Relaxed crystal structures

Cr3Ir (Pm-3n), no spin, relaxed in r2SCAN:
{"group": "Pm-3n", "cell": {"a": 4.611}, "sites": [["Ir", "2a", 0, 0, 0], ["Cr", "6c", 0.25, 0, 0.5]]}

Cr (Pm-3n), relaxed in OFR2:
{"group": "Pm-3n", "cell": {"a": 4.497}, "sites": [["Cr", "2a", 0, 0, 0], ["Cr", "6c", 0.25, 0, 0.5]]}

Cr3Al (Pm-3n), no spin, relaxed in r2SCAN:
{"group": "Pm-3n", "cell": {"a": 4.562}, "sites": [["Al", "2a", 0, 0, 0], ["Cr", "6c", 0.25, 0, 0.5]]}
